Relaxed point defects in BiTaO4 (Pnna)

Each is one defect in a periodic cell, named by the atoms that it adds and removes. Nearby atoms may have rearranged, and its site needn't be the most stable one. Unless it was free, the lattice is the bulk crystal's, which may come from another functional.

Mg in place of one Bi atom (Bi15MgO64Ta16, charge +1), loosely relaxed in r2SCAN:
96
Lattice="11.3192 0 0 5.6596 0 -9.9692 0 11.8009 0" pbc="T T T"
O 16.211 3.668 -9.961
O 6.413 7.956 -9.942
O 12.13 8.236 -9.894
O 7.083 10.524 -9.935
O 5.603 10.516 -9.677
O 9.015 1.124 -9.612
O 14.703 1.158 -9.57
O 10.895 10.731 -9.451
Mg 7.234 0.539 -9.021
Bi 12.842 11.783 -8.822
Ta 9.273 2.928 -8.747
Ta 14.944 2.961 -8.733
Ta 4.937 8.721 -8.677
Ta 10.576 8.93 -8.684
Bi 7.044 5.828 -8.575
Bi 12.713 5.945 -8.59
O 10.775 7.048 -7.981
O 8.905 4.654 -7.877
O 14.585 4.72 -7.897
O 5.122 6.976 -7.881
O 7.579 2.071 -7.655
O 13.301 2.29 -7.609
O 12.139 9.501 -7.465
O 14.972 9.541 -7.547
O 4.807 2.267 -7.421
O 10.474 2.296 -7.431
O 6.415 9.355 -7.417
O 9.331 9.467 -7.355
O 11.779 4.74 -7.072
O 6.079 4.675 -7.037
O 7.969 7.003 -7.005
O 13.674 7.049 -7.021
Bi 9.872 5.905 -6.384
Ta 6.45 2.876 -6.275
Ta 12.109 2.95 -6.269
Bi 4.197 5.8 -6.323
Ta 7.728 8.827 -6.188
Ta 13.42 8.848 -6.203
Bi 4.306 11.775 -6.091
Bi 9.906 11.788 -6.127
O 11.836 1.144 -5.472
O 6.175 1.129 -5.402
O 8.031 10.632 -5.41
O 13.721 10.653 -5.441
O 7.793 3.525 -5.125
O 4.928 3.519 -4.971
O 10.6 3.585 -4.976
O 13.429 3.588 -5.044
O 9.338 8.114 -5.019
O 3.704 8.243 -5.034
O 12.19 8.216 -4.915
O 6.544 8.22 -4.793
O 10.868 10.63 -4.582
O 3.341 1.137 -4.55
O 9.014 1.133 -4.53
O 5.202 10.657 -4.488
Bi 12.757 0.001 -3.904
Bi 7.146 11.796 -3.854
Ta 3.599 2.928 -3.754
Ta 9.263 2.985 -3.781
Ta 4.851 8.911 -3.652
Ta 10.535 8.867 -3.74
Bi 12.686 5.916 -3.62
Bi 7.027 6.036 -3.63
O 8.933 4.767 -2.993
O 3.301 4.74 -2.947
O 5.14 7.086 -2.881
O 10.85 7.069 -2.925
O 1.969 2.315 -2.597
O 7.618 2.345 -2.63
O 3.499 9.541 -2.451
O 9.22 9.494 -2.541
O 12.058 9.526 -2.456
O 4.798 2.239 -2.388
O 10.426 2.273 -2.415
O 6.38 9.563 -2.392
O 11.738 4.743 -2.104
O 6.087 4.766 -2.077
O 2.301 7.045 -2.028
O 7.972 7.083 -2.048
Bi 4.234 5.834 -1.385
Bi 9.865 5.906 -1.401
Ta 0.763 2.974 -1.271
Ta 6.469 3.007 -1.286
Bi 10.053 0.136 -1.178
Ta 1.969 8.77 -1.212
Ta 7.733 8.893 -1.208
Bi 4.477 0.153 -1.139
O 6.249 1.165 -0.457
O 0.449 1.251 -0.425
O 8.145 10.644 -0.401
O 7.746 3.613 -0.051
O 2.062 3.601 -0.028
O 4.883 3.588 -0.014
O 9.319 8.194 -0.048
O 3.548 8.533 -0.01

Mg in place of one Bi atom (Bi31MgO128Ta32, charge -1), relaxed in r2SCAN:
192
Lattice="11.3192 0 9.9692 -11.3192 0 9.9692 0 -11.8009 9.9692" pbc="T T T"
Bi 4.227 -0.01 3.868
O -3.292 -1.151 4.552
O 2.376 -1.17 4.591
O -1.999 -3.598 4.948
O 0.831 -3.604 5.035
O -0.462 -1.157 5.422
Bi -4.245 0 6.101
Bi 1.417 -0.002 6.115
Ta -0.754 -2.952 6.231
Bi 1.409 -5.899 6.369
O -0.472 -4.741 7.049
O -4.837 -2.307 7.443
O -2.009 -2.303 7.51
O 0.822 -2.296 7.455
O 3.652 -2.296 7.521
O 0.459 -7.048 7.912
O -3.303 -4.746 7.905
O 2.359 -4.745 7.915
Bi -1.41 -5.917 8.59
Ta 0.756 -8.869 8.727
Ta -3.588 -2.957 8.719
Ta 2.074 -2.952 8.728
Bi -7.125 -0.025 8.914
Bi -1.413 -0.007 8.859
Bi 4.248 0 8.859
O 0.444 -10.595 9.514
O -8.925 -1.208 9.52
O -3.3 -1.159 9.536
O 2.362 -1.158 9.546
O 8.032 -1.152 9.565
O -0.822 -8.182 9.946
O -7.661 -3.626 9.946
O -2.009 -3.602 9.941
O 3.657 -3.604 9.939
O 2.008 -8.198 10
O -4.836 -3.606 10.005
O 0.822 -3.602 10.005
O 6.498 -3.6 10.017
O -6.125 -1.17 10.426
O -0.47 -1.158 10.412
O 5.192 -1.158 10.405
Bi -4.239 -0.013 11.091
Bi 1.417 -0.001 11.091
Ta 3.543 -8.925 11.215
Ta -2.07 -8.84 11.223
Ta -6.416 -2.967 11.225
Ta -0.757 -2.96 11.22
Ta 4.909 -2.957 11.216
Bi 1.417 -5.934 11.347
Bi 7.076 -5.902 11.343
Bi -4.243 -5.902 11.352
O 3.279 -7.099 12.033
O -2.363 -7.049 12.036
O -6.123 -4.756 12.039
O -0.47 -4.751 12.034
O 5.188 -4.755 12.025
O -3.657 -9.491 12.433
O -4.831 -2.313 12.439
O 0.825 -2.304 12.432
O 6.481 -2.296 12.434
O -0.849 -9.48 12.527
O 1.981 -9.532 12.451
O 4.826 -9.524 12.497
O -10.475 -2.283 12.466
O -7.642 -2.33 12.528
O -2.005 -2.307 12.501
O 3.655 -2.304 12.492
O 9.323 -2.285 12.496
O -5.186 -7.058 12.9
O 0.465 -7.063 12.905
O 6.123 -7.073 12.877
O 2.361 -4.756 12.884
O -8.955 -4.746 12.912
O -3.301 -4.749 12.903
O 8.026 -4.736 12.881
Bi -7.074 -5.906 13.587
Bi -1.414 -5.904 13.586
Bi 4.237 -5.933 13.559
Ta 0.756 -8.864 13.712
Ta 6.409 -8.865 13.701
Ta -4.9 -8.846 13.718
Ta -3.585 -2.959 13.718
Ta 2.079 -2.963 13.704
Ta -9.239 -2.943 13.717
Ta 7.744 -2.941 13.7
Bi -1.391 -11.798 13.835
Bi -1.417 -0.002 13.838
Bi 4.253 -0.003 13.837
O 6.127 -10.657 14.519
O -5.188 -10.646 14.523
O -3.295 -1.161 14.525
O 2.365 -1.162 14.519
O 0.46 -10.639 14.555
O -6.484 -8.197 14.921
O -0.823 -8.19 14.948
O 4.835 -8.208 14.916
O -2 -3.609 14.922
O 3.66 -3.613 14.907
O -3.651 -8.2 15
O 2.008 -8.203 14.993
O 7.657 -8.201 14.975
O -7.659 -3.619 14.951
O -4.831 -3.604 15.005
O 0.827 -3.605 14.985
O 6.497 -3.603 14.981
O -2.358 -10.644 15.389
O 3.296 -10.649 15.391
O -6.126 -1.161 15.393
O -0.465 -1.157 15.381
O 5.196 -1.161 15.379
Bi -4.239 -0.004 16.071
Bi 1.418 -0.001 16.065
Ta -7.731 -8.856 16.204
Ta -2.073 -8.854 16.213
Ta 3.587 -8.854 16.2
Ta 9.244 -8.847 16.186
Ta -6.411 -2.952 16.215
Ta 4.91 -2.959 16.186
Ta -0.754 -2.949 16.204
Bi 1.423 -5.901 16.34
Bi 7.076 -5.902 16.322
Bi -4.242 -5.902 16.371
O -8.018 -7.059 17.013
O -2.361 -7.062 17.046
O 3.304 -7.063 17.013
O 8.959 -7.052 17
O 5.194 -4.752 17.003
O -0.467 -4.744 17.016
O -6.122 -4.741 17.051
O -9.303 -9.501 17.409
O -3.655 -9.51 17.429
O 2.01 -9.506 17.418
O 7.668 -9.496 17.407
O -4.831 -2.293 17.434
O 0.814 -2.301 17.418
O -6.473 -9.504 17.466
O -0.819 -9.511 17.487
O 4.842 -9.504 17.478
O 10.495 -9.476 17.457
O -2.014 -2.302 17.466
O 3.656 -2.33 17.458
O -5.198 -7.06 17.912
O 0.472 -7.06 17.882
O 6.134 -7.06 17.872
O 2.371 -4.756 17.885
O -3.289 -4.746 17.915
Bi -7.086 -5.917 18.576
Bi -1.401 -5.889 18.576
Bi 4.24 -5.89 18.559
Ta -4.915 -8.872 18.71
Ta 0.759 -8.851 18.697
Ta 6.421 -8.848 18.688
Ta -3.569 -2.933 18.711
Ta 2.079 -2.932 18.697
Bi 9.965 -11.786 18.886
O -5.195 -10.654 19.53
O 0.474 -10.648 19.511
O 6.136 -10.648 19.502
O -6.517 -8.266 19.907
O -0.823 -8.203 19.906
O 4.842 -8.206 19.908
O -1.964 -3.538 19.905
O -3.661 -8.205 19.982
O 2.012 -8.202 19.971
O 7.67 -8.198 19.969
O 0.831 -3.603 19.977
O -8.109 -10.718 20.438
O -2.358 -10.647 20.372
O 3.303 -10.647 20.379
O 8.959 -10.635 20.389
O -0.37 -1.083 20.45
Mg -9.898 -11.795 20.632
Bi 7.074 -11.791 21.06
Ta -2.075 -8.85 21.186
Ta 3.59 -8.846 21.189
Ta -0.707 -2.881 21.185
Bi 1.415 -5.868 21.318
O -2.355 -7.051 21.993
O 3.303 -7.054 22.001
O -0.448 -4.709 22.002
O -3.65 -9.509 22.398
O 2.007 -9.5 22.397
O -0.822 -9.504 22.46
O 4.838 -9.5 22.469
O 0.47 -7.051 22.85
Bi -1.405 -5.876 23.528
Ta 0.756 -8.841 23.673
O 0.47 -10.643 24.487
O -0.826 -8.194 24.874
O 2.009 -8.197 24.948
O -2.362 -10.643 25.345
O 3.299 -10.646 25.347

Mo in place of one Ta atom (Bi16MoO64Ta15, charge -1, atomic moments summing to 1.8 μB), loosely relaxed in r2SCAN:
96
Lattice="11.3192 0 0 5.6596 0 -9.9692 0 11.8009 0" pbc="T T T"
O 7.677 3.562 -9.945
O 13.34 3.602 -9.938
O 6.474 8.204 -9.938
O 12.142 8.187 -9.938
O 10.875 10.619 -9.559
O 9 1.057 -9.483
O 14.622 1.151 -9.53
O 16.5 10.639 -9.536
Bi 7.115 0.029 -8.854
Bi 12.72 0.002 -8.854
Mo 9.253 2.948 -8.72
Ta 14.904 2.948 -8.721
Ta 10.559 8.848 -8.727
Ta 16.226 8.848 -8.727
Bi 7.118 5.87 -8.59
Bi 12.722 5.896 -8.592
O 8.999 4.84 -7.963
O 14.622 4.747 -7.918
O 5.182 7.061 -7.91
O 10.877 7.082 -7.888
O 7.672 2.345 -7.507
O 13.337 2.299 -7.508
O 6.468 9.501 -7.502
O 12.14 9.519 -7.508
O 4.845 2.299 -7.446
O 10.512 2.266 -7.424
O 9.308 9.509 -7.45
O 14.966 9.498 -7.444
O 11.791 4.738 -7.048
O 6.13 4.752 -7.04
O 8.009 7.072 -7.039
O 13.669 7.055 -7.042
Bi 4.246 5.905 -6.372
Bi 9.905 5.879 -6.378
Ta 12.05 2.933 -6.246
Ta 6.423 2.953 -6.234
Ta 7.728 8.857 -6.236
Ta 13.39 8.851 -6.241
Bi 9.907 0.02 -6.11
Bi 4.249 11.797 -6.108
O 11.795 1.145 -5.405
O 6.132 1.152 -5.425
O 13.681 10.645 -5.419
O 8.011 10.654 -5.42
O 4.827 3.609 -5.026
O 10.487 3.593 -5.008
O 13.309 3.602 -4.955
O 3.649 8.198 -5.02
O 6.48 8.203 -4.951
O 9.302 8.219 -5.01
O 7.656 3.612 -4.937
O 12.144 8.214 -4.946
O 3.3 1.151 -4.563
O 8.95 1.16 -4.555
O 5.185 10.642 -4.552
O 10.847 10.651 -4.546
Bi 7.068 0.004 -3.869
Bi 12.741 11.794 -3.859
Ta 3.574 2.952 -3.752
Ta 9.233 2.946 -3.723
Ta 4.9 8.842 -3.739
Ta 10.56 8.857 -3.744
Bi 7.081 5.904 -3.614
Bi 12.732 5.893 -3.608
O 3.295 4.744 -2.93
O 8.962 4.754 -2.925
O 5.188 7.053 -2.927
O 10.848 7.061 -2.924
O 1.997 2.294 -2.544
O 4.832 2.308 -2.477
O 7.649 2.311 -2.525
O 10.488 2.29 -2.457
O 3.645 9.478 -2.463
O 6.482 9.496 -2.527
O 9.312 9.499 -2.453
O 12.137 9.504 -2.52
O 11.788 4.744 -2.057
O 6.135 4.757 -2.067
O 2.348 7.045 -2.053
O 8.02 7.057 -2.059
Bi 4.244 5.881 -1.368
Bi 9.906 5.907 -1.377
Ta 0.765 2.947 -1.24
Ta 6.389 2.968 -1.225
Ta 2.068 8.846 -1.247
Ta 7.731 8.852 -1.245
Bi 4.245 0.018 -1.103
Bi 9.908 11.794 -1.108
O 0.476 1.145 -0.442
O 6.135 1.158 -0.435
O 2.354 10.627 -0.432
O 8.015 10.642 -0.429
O 4.851 3.627 -0.055
O 10.505 3.592 -0.031
O 3.647 8.184 -0.026
O 9.304 8.193 -0.032

Mo in place of one Ta atom (Bi16MoO64Ta15, charge -3, atomic moments summing to 2 μB), loosely relaxed in r2SCAN:
96
Lattice="11.3192 0 0 5.6596 0 -9.9692 0 11.8009 0" pbc="T T T"
O 13.38 3.588 -9.953
O 6.473 8.196 -9.939
O 12.141 8.178 -9.943
O 10.874 10.611 -9.581
O 16.492 10.63 -9.561
O 8.99 1.04 -9.492
O 14.635 1.14 -9.512
Bi 7.113 0.007 -8.851
Bi 12.711 11.795 -8.843
Mo 9.193 2.95 -8.715
Ta 14.892 2.95 -8.719
Ta 10.563 8.842 -8.729
Ta 16.23 8.848 -8.734
Bi 7.119 5.877 -8.594
Bi 12.715 5.88 -8.61
O 14.634 4.757 -7.917
O 8.989 4.854 -7.933
O 5.171 7.069 -7.899
O 10.873 7.083 -7.877
O 13.378 2.315 -7.467
O 6.467 9.509 -7.516
O 9.309 9.518 -7.466
O 12.142 9.522 -7.525
O 14.966 9.502 -7.456
O 10.592 2.217 -7.384
O 4.859 2.304 -7.442
O 7.67 2.306 -7.441
O 13.659 7.06 -7.058
O 6.136 4.759 -7.033
O 11.799 4.75 -7.024
O 8.001 7.091 -7.044
Ta 12.006 2.908 -6.253
Bi 4.249 5.904 -6.349
Bi 9.909 5.877 -6.333
Ta 13.395 8.855 -6.251
Ta 6.407 2.948 -6.224
Ta 7.736 8.877 -6.244
Bi 4.247 0 -6.11
Bi 9.936 0.058 -6.128
O 6.11 1.163 -5.387
O 8.004 10.677 -5.441
O 13.67 10.651 -5.434
O 11.813 1.144 -5.345
O 4.806 3.619 -5.019
O 10.469 3.603 -5.002
O 3.649 8.209 -5.036
O 6.482 8.229 -4.963
O 9.299 8.241 -5.019
O 12.138 8.227 -4.964
O 7.639 3.639 -4.917
O 13.298 3.62 -4.909
O 3.301 1.142 -4.558
O 8.954 1.166 -4.565
O 5.176 10.647 -4.544
O 10.844 10.66 -4.531
Bi 7.077 0.016 -3.853
Ta 3.541 2.951 -3.766
Bi 12.752 11.776 -3.821
Ta 9.201 2.943 -3.7
Bi 7.101 5.894 -3.665
Ta 4.906 8.838 -3.747
Ta 10.564 8.861 -3.749
Bi 12.738 5.862 -3.64
O 5.18 7.044 -2.954
O 3.296 4.734 -2.906
O 8.963 4.763 -2.917
O 10.837 7.056 -2.945
O 1.996 2.259 -2.533
O 4.823 2.316 -2.471
O 7.656 2.294 -2.539
O 10.479 2.285 -2.453
O 3.643 9.457 -2.468
O 6.475 9.486 -2.527
O 9.31 9.494 -2.455
O 12.139 9.475 -2.524
O 11.773 4.734 -2.089
O 6.162 4.766 -2.107
O 8.015 7.058 -2.071
O 2.343 7.023 -2.047
Bi 4.27 5.866 -1.361
Bi 9.91 5.919 -1.372
Ta 2.077 8.821 -1.253
Ta 0.757 2.956 -1.242
Ta 6.345 2.993 -1.209
Ta 7.734 8.846 -1.249
Bi 4.246 0.026 -1.13
Bi 9.909 0.012 -1.127
O 6.141 1.143 -0.453
O 0.476 1.146 -0.434
O 2.342 10.614 -0.445
O 8.005 10.638 -0.43
O 4.943 3.667 -0.061
O 2.015 3.607 -0.022
O 10.522 3.591 -0.018
O 3.647 8.177 -0.023
O 9.304 8.191 -0.037

Mo in place of one Ta atom (Bi16MoO64Ta15, charge -2, atomic moments summing to 2.7 μB), loosely relaxed in r2SCAN:
96
Lattice="11.3192 0 0 5.6596 0 -9.9692 0 11.8009 0" pbc="T T T"
O 6.474 8.189 -9.933
O 12.145 8.173 -9.934
O 10.876 10.612 -9.577
O 16.497 10.627 -9.557
O 8.988 1.037 -9.498
O 14.626 1.141 -9.516
Bi 7.115 0.012 -8.861
Bi 12.708 0.008 -8.861
Mo 9.198 2.948 -8.718
Ta 14.898 2.951 -8.723
Ta 10.561 8.846 -8.728
Ta 16.227 8.848 -8.729
Bi 7.115 5.885 -8.585
Bi 12.711 5.884 -8.592
O 14.627 4.76 -7.929
O 8.982 4.858 -7.94
O 5.178 7.072 -7.892
O 10.876 7.084 -7.875
O 13.377 2.319 -7.477
O 6.467 9.514 -7.511
O 9.307 9.514 -7.465
O 12.142 9.529 -7.518
O 14.965 9.505 -7.451
O 10.593 2.194 -7.38
O 4.856 2.301 -7.447
O 7.668 2.298 -7.445
O 13.663 7.06 -7.055
O 11.788 4.747 -7.027
O 6.129 4.757 -7.037
O 8.005 7.09 -7.036
Bi 4.244 5.898 -6.367
Ta 12.01 2.911 -6.258
Bi 9.902 5.882 -6.349
Ta 6.413 2.95 -6.226
Ta 7.733 8.882 -6.239
Ta 13.39 8.853 -6.248
Bi 9.944 0.064 -6.107
Bi 4.253 11.795 -6.102
O 11.816 1.142 -5.35
O 6.106 1.165 -5.388
O 13.682 10.644 -5.425
O 8.009 10.679 -5.44
O 4.808 3.622 -5.022
O 10.474 3.599 -5
O 3.645 8.202 -5.029
O 6.479 8.231 -4.96
O 9.296 8.241 -5.01
O 12.134 8.23 -4.961
O 7.643 3.646 -4.927
O 13.302 3.619 -4.921
O 3.298 1.141 -4.565
O 8.945 1.175 -4.577
O 5.179 10.647 -4.537
O 10.848 10.664 -4.514
Bi 7.082 0.025 -3.865
Ta 3.545 2.95 -3.773
Bi 12.761 11.78 -3.837
Ta 9.205 2.948 -3.702
Ta 4.901 8.837 -3.745
Ta 10.561 8.865 -3.743
Bi 7.101 5.907 -3.646
Bi 12.74 5.866 -3.622
O 5.186 7.043 -2.955
O 3.286 4.734 -2.911
O 8.958 4.767 -2.921
O 10.842 7.058 -2.938
O 1.99 2.258 -2.546
O 4.816 2.313 -2.475
O 7.653 2.289 -2.549
O 10.473 2.28 -2.455
O 3.639 9.457 -2.466
O 6.474 9.484 -2.516
O 12.138 9.476 -2.514
O 9.308 9.498 -2.447
O 11.766 4.734 -2.092
O 6.155 4.762 -2.119
O 8.021 7.058 -2.061
O 2.348 7.019 -2.041
Bi 4.271 5.858 -1.377
Bi 9.909 5.915 -1.381
Ta 0.759 2.952 -1.247
Ta 6.35 2.995 -1.213
Ta 2.074 8.822 -1.245
Ta 7.73 8.848 -1.241
Bi 4.245 0.02 -1.127
Bi 9.904 0.006 -1.109
O 6.138 1.142 -0.466
O 0.475 1.139 -0.445
O 2.351 10.606 -0.435
O 8.012 10.634 -0.418
O 4.954 3.678 -0.064
O 2.019 3.603 -0.032
O 7.728 3.59 0.001
O 10.525 3.59 -0.021
O 3.651 8.17 -0.021
O 9.306 8.185 -0.031

Mo in place of one Ta atom (Bi16MoO64Ta15, atomic moments summing to 0.9 μB), loosely relaxed in r2SCAN:
96
Lattice="11.3192 0 0 5.6596 0 -9.9692 0 11.8009 0" pbc="T T T"
O 7.675 3.588 -9.935
O 13.337 3.62 -9.934
O 6.477 8.221 -9.934
O 12.136 8.219 -9.927
O 8.949 1.169 -9.575
O 14.621 1.158 -9.534
O 10.845 10.66 -9.503
O 16.501 10.651 -9.525
Bi 7.083 0.017 -8.861
Bi 12.746 11.794 -8.837
Mo 9.244 2.922 -8.738
Ta 14.904 2.949 -8.716
Ta 16.222 8.846 -8.722
Ta 10.558 8.854 -8.713
Bi 7.083 5.868 -8.621
Bi 12.736 5.909 -8.577
O 8.995 4.807 -8.03
O 14.618 4.743 -7.9
O 5.183 7.055 -7.916
O 10.867 7.076 -7.884
O 7.661 2.322 -7.536
O 13.291 2.308 -7.53
O 10.437 2.4 -7.532
O 6.471 9.5 -7.494
O 12.14 9.511 -7.49
O 4.825 2.293 -7.431
O 9.315 9.51 -7.414
O 14.966 9.494 -7.437
O 6.134 4.739 -7.054
O 8.005 7.053 -7.065
O 11.785 4.74 -7.043
O 13.677 7.051 -7.024
Bi 4.256 5.903 -6.363
Bi 9.877 5.863 -6.404
Ta 6.424 2.944 -6.241
Ta 12.109 2.978 -6.186
Ta 7.722 8.828 -6.235
Ta 13.393 8.851 -6.225
Bi 9.854 11.746 -6.096
Bi 4.253 11.793 -6.1
O 11.775 1.153 -5.479
O 6.143 1.143 -5.431
O 8.011 10.624 -5.392
O 13.684 10.645 -5.407
O 10.491 3.549 -5.043
O 4.855 3.607 -5.01
O 7.68 3.59 -4.965
O 13.358 3.621 -4.965
O 3.651 8.194 -5.007
O 9.303 8.18 -5.007
O 6.479 8.184 -4.946
O 12.15 8.201 -4.93
O 3.289 1.17 -4.57
O 10.84 10.633 -4.573
O 8.957 1.129 -4.53
O 5.186 10.64 -4.543
Bi 12.718 0.021 -3.895
Bi 7.059 11.799 -3.852
Ta 3.624 2.944 -3.72
Ta 9.229 2.931 -3.727
Ta 4.901 8.839 -3.73
Ta 10.557 8.837 -3.741
Bi 7.074 5.904 -3.608
Bi 12.743 5.926 -3.585
O 3.31 4.735 -2.914
O 8.975 4.745 -2.945
O 5.195 7.051 -2.916
O 10.855 7.06 -2.905
O 2.015 2.316 -2.539
O 4.87 2.254 -2.485
O 7.666 2.309 -2.52
O 10.509 2.304 -2.466
O 6.485 9.502 -2.525
O 9.314 9.495 -2.456
O 12.137 9.52 -2.524
O 3.655 9.487 -2.449
O 6.132 4.739 -2.066
O 8.013 7.05 -2.051
O 11.794 4.751 -2.046
O 2.36 7.057 -2.034
Bi 4.257 5.876 -1.355
Bi 9.894 5.888 -1.376
Ta 0.764 2.95 -1.249
Ta 6.41 2.961 -1.212
Ta 2.068 8.866 -1.247
Ta 7.734 8.851 -1.244
Bi 4.27 11.799 -1.115
Bi 9.905 11.796 -1.112
O 0.474 1.154 -0.443
O 6.136 1.165 -0.404
O 8.017 10.649 -0.435
O 2.368 10.656 -0.434
O 4.812 3.607 -0.1
O 10.501 3.592 -0.024
O 3.641 8.215 -0.008
O 9.304 8.198 -0.029

Mo in place of one Ta atom (Bi32MoO128Ta31, charge +1), loosely relaxed in r2SCAN:
192
Lattice="11.3192 0 9.9692 -11.3192 0 9.9692 0 -11.8009 9.9692" pbc="T T T"
Bi -1.419 -0.006 3.862
Bi 4.203 -0.045 3.874
O -3.303 -1.159 4.538
O 2.348 -1.164 4.564
O -2.021 -3.606 4.956
O 0.808 -3.605 5.018
O -0.478 -1.156 5.414
Bi -4.244 -0.021 6.082
Ta -0.772 -2.95 6.23
Bi 1.4 -5.904 6.357
O -0.477 -4.742 7.049
O -4.847 -2.298 7.443
O 0.807 -2.293 7.446
O -2.021 -2.295 7.507
O 3.642 -2.298 7.506
O 0.475 -7.054 7.925
O -3.303 -4.741 7.925
O 2.347 -4.737 7.899
Bi -1.419 -5.895 8.598
Ta 0.765 -8.851 8.735
Ta -3.597 -2.942 8.725
Ta 2.059 -2.937 8.72
Bi 9.901 -0.008 8.856
O 0.472 -10.644 9.542
O 2.356 -1.155 9.537
O 8.017 -1.157 9.535
O -3.307 -1.148 9.533
O -8.961 -1.138 9.552
O -0.816 -8.198 9.941
O -7.675 -3.587 9.944
O -2.017 -3.594 9.939
O 3.646 -3.607 9.924
O 2.023 -8.216 10.017
O -4.848 -3.584 10.008
O 0.814 -3.604 9.998
O 6.475 -3.603 9.994
O -0.474 -1.153 10.404
O 5.183 -1.158 10.399
O -6.145 -1.139 10.422
Bi -9.935 -0.01 11.097
Bi -4.244 -0.004 11.091
Bi 7.069 0.001 11.078
Ta -2.072 -8.851 11.215
Mo 3.583 -8.849 11.217
Ta 4.896 -2.952 11.205
Ta -6.423 -2.948 11.224
Ta -0.768 -2.94 11.214
Bi 1.383 -5.883 11.333
Bi 7.075 -5.895 11.34
Bi -4.25 -5.899 11.352
O -2.362 -7.056 12.028
O 3.297 -7.112 12.001
O 5.176 -4.759 12.012
O -6.135 -4.741 12.033
O -0.475 -4.748 12.016
O -3.647 -9.5 12.431
O 2.023 -9.481 12.407
O 4.76 -9.425 12.435
O -10.506 -2.295 12.434
O -4.844 -2.296 12.439
O 0.818 -2.309 12.428
O 6.471 -2.314 12.424
O -0.815 -9.504 12.486
O -7.673 -2.294 12.509
O -2.016 -2.301 12.496
O 3.645 -2.313 12.488
O 9.303 -2.307 12.494
O -5.19 -7.058 12.9
O 0.471 -7.056 12.885
O 6.116 -7.065 12.877
O 2.359 -4.763 12.881
O 8.012 -4.752 12.898
O -8.964 -4.746 12.896
O -3.302 -4.744 12.897
Bi -7.075 -5.904 13.576
Bi -1.419 -5.893 13.574
Bi 4.237 -5.901 13.565
Ta -4.899 -8.854 13.709
Ta 0.763 -8.848 13.696
Ta 6.454 -8.819 13.746
Ta -9.26 -2.962 13.709
Ta -3.596 -2.952 13.716
Ta 2.07 -2.955 13.703
Ta 7.722 -2.956 13.703
Bi -1.416 -0.001 13.845
O -5.19 -10.649 14.516
O 0.478 -10.648 14.5
O 6.108 -10.634 14.473
O -3.305 -1.153 14.524
O 2.36 -1.166 14.519
O -6.471 -8.203 14.933
O -0.805 -8.192 14.913
O 4.838 -8.217 14.895
O -7.677 -3.604 14.927
O -2.013 -3.598 14.922
O 3.647 -3.621 14.921
O -3.645 -8.209 14.991
O 2.017 -8.205 14.973
O 7.696 -8.174 14.978
O -4.845 -3.611 14.993
O 0.82 -3.603 14.984
O 6.472 -3.6 14.988
O 3.293 -10.655 15.392
O -2.355 -10.643 15.379
O -6.141 -1.161 15.371
O -0.473 -1.154 15.391
O 5.187 -1.161 15.38
Bi 1.4 -11.795 16.073
Bi 1.415 -0.007 16.065
Ta 3.586 -8.857 16.197
Ta 9.272 -8.852 16.222
Ta -7.732 -8.845 16.202
Ta -2.048 -8.85 16.178
Ta -6.425 -2.951 16.2
Ta -0.761 -2.95 16.199
Ta 4.891 -2.95 16.199
Bi 1.415 -5.891 16.334
Bi 7.077 -5.877 16.348
Bi -4.266 -5.922 16.355
O -2.369 -7.07 17.017
O 3.308 -7.055 17.001
O 8.965 -7.057 17.018
O -8.025 -7.046 17.006
O -6.14 -4.739 17.032
O -0.472 -4.745 17.01
O 5.188 -4.738 17.021
O -9.302 -9.496 17.423
O -3.624 -9.525 17.42
O 2.015 -9.492 17.413
O 7.674 -9.491 17.406
O -4.846 -2.287 17.408
O 0.819 -2.295 17.417
O -6.481 -9.487 17.501
O -0.809 -9.505 17.462
O 4.848 -9.499 17.464
O 10.515 -9.512 17.484
O -2.013 -2.304 17.479
O 3.646 -2.281 17.479
O -5.213 -7.068 17.924
O 0.47 -7.055 17.88
O 6.128 -7.052 17.88
O -3.306 -4.748 17.878
O 2.359 -4.735 17.883
Bi -7.118 -5.857 18.557
Bi -1.416 -5.9 18.554
Bi 4.241 -5.905 18.56
Ta -4.866 -8.881 18.655
Ta 0.759 -8.847 18.693
Ta 6.42 -8.846 18.69
Ta -3.595 -2.947 18.683
Ta 2.07 -2.943 18.695
Bi -7.083 -11.797 18.837
Bi -1.416 -11.798 18.824
Bi 4.244 -11.798 18.822
O -5.202 -10.637 19.521
O 0.468 -10.641 19.504
O 6.13 -10.644 19.496
O -0.839 -8.207 19.898
O 4.839 -8.205 19.902
O -2.017 -3.6 19.905
O -6.561 -8.279 19.96
O -3.687 -8.199 19.981
O 2.006 -8.198 19.971
O 7.672 -8.199 19.966
O 0.818 -3.589 19.973
O -8.026 -10.589 20.397
O -2.368 -10.644 20.37
O 3.299 -10.644 20.371
O 8.956 -10.643 20.368
O -0.476 -1.15 20.385
Bi 1.415 -11.794 21.052
Ta -2.084 -8.851 21.184
Ta 3.591 -8.851 21.184
Ta -0.768 -2.959 21.184
Bi 1.415 -5.904 21.316
O -2.367 -7.056 21.996
O 3.3 -7.056 21.995
O -0.473 -4.746 21.996
O -3.687 -9.5 22.384
O 2.006 -9.502 22.394
O -0.838 -9.495 22.467
O 4.84 -9.498 22.464
O 0.467 -7.06 22.861
Bi -1.416 -5.903 23.543
Ta 0.759 -8.852 23.675
Bi 4.242 -11.797 23.807
O 0.471 -10.646 24.485
O -0.809 -8.198 24.904
O 2.016 -8.206 24.952
O -2.37 -10.63 25.35
O 3.306 -10.645 25.364
Bi -4.265 -11.778 26.014
